Relaxed structures from a DFT study of the reaction N2* → 2 N* on Rh(111) precovered with 7.0 Cl per nm²

They can include metastable forms and reference structures, such as a clean host or a free molecule. Learned potentials proposed many of the starting structures, and made any amorphous part.

A slab (Cl7Rh64), relaxed in rev-vdW-DF2 with the first 32 atoms held:
71
Lattice="10.7803 0 0 -5.3901 9.336 0 0 0 25" pbc="T T F"
Rh 0 1.556 6
Rh 2.695 1.556 6
Rh 5.39 1.556 6
Rh 8.085 1.556 6
Rh -1.347 3.89 6
Rh 1.347 3.89 6
Rh 4.043 3.89 6
Rh 6.738 3.89 6
Rh -2.695 6.224 6
Rh 0 6.224 6
Rh 2.695 6.224 6
Rh 5.39 6.224 6
Rh -4.043 8.558 6
Rh -1.348 8.558 6
Rh 1.348 8.558 6
Rh 4.043 8.558 6
Rh 1.347 0.778 8.2
Rh 4.043 0.778 8.2
Rh 6.738 0.778 8.2
Rh 9.433 0.778 8.2
Rh 0 3.112 8.2
Rh 2.695 3.112 8.2
Rh 5.39 3.112 8.2
Rh 8.085 3.112 8.2
Rh -1.347 5.446 8.2
Rh 1.347 5.446 8.2
Rh 4.043 5.446 8.2
Rh 6.738 5.446 8.2
Rh -2.695 7.78 8.2
Rh 0 7.78 8.2
Rh 2.695 7.78 8.2
Rh 5.39 7.78 8.2
Rh 5.397 -0.001 10.376
Rh 8.087 0.014 10.365
Rh -1.333 2.349 10.41
Rh 1.36 2.336 10.406
Rh 4.038 2.34 10.384
Rh 6.73 2.333 10.361
Rh -0.008 4.663 10.356
Rh 2.698 4.672 10.357
Rh 5.402 4.672 10.367
Rh 8.077 4.678 10.361
Rh -4.044 7.012 10.421
Rh -1.341 7.013 10.4
Rh 1.345 6.998 10.359
Rh 4.04 7.002 10.384
Rh -2.703 9.332 10.365
Rh 5.376 9.333 10.379
Rh 2.696 1.588 12.538
Rh 5.402 1.557 12.527
Rh 8.083 1.571 12.536
Rh 1.343 3.861 12.547
Rh 6.74 3.865 12.536
Rh -0.003 6.249 12.532
Rh 2.701 6.213 12.503
Rh 1.358 8.563 12.547
Rh -0.004 1.568 12.57
Rh -1.356 3.905 12.56
Rh 4.067 3.901 12.558
Rh 5.406 6.21 12.561
Rh -2.712 6.256 12.553
Rh -1.341 8.54 12.551
Rh -4.082 8.551 12.581
Rh 4.021 8.574 12.551
Cl 4.04 0.707 14.414
Cl 1.373 5.306 14.409
Cl 7.182 2.477 14.526
Cl 4.761 5.084 14.55
Cl -1.899 5.314 14.531
Cl 2.665 8.414 14.534
Cl 0.644 0.429 14.556
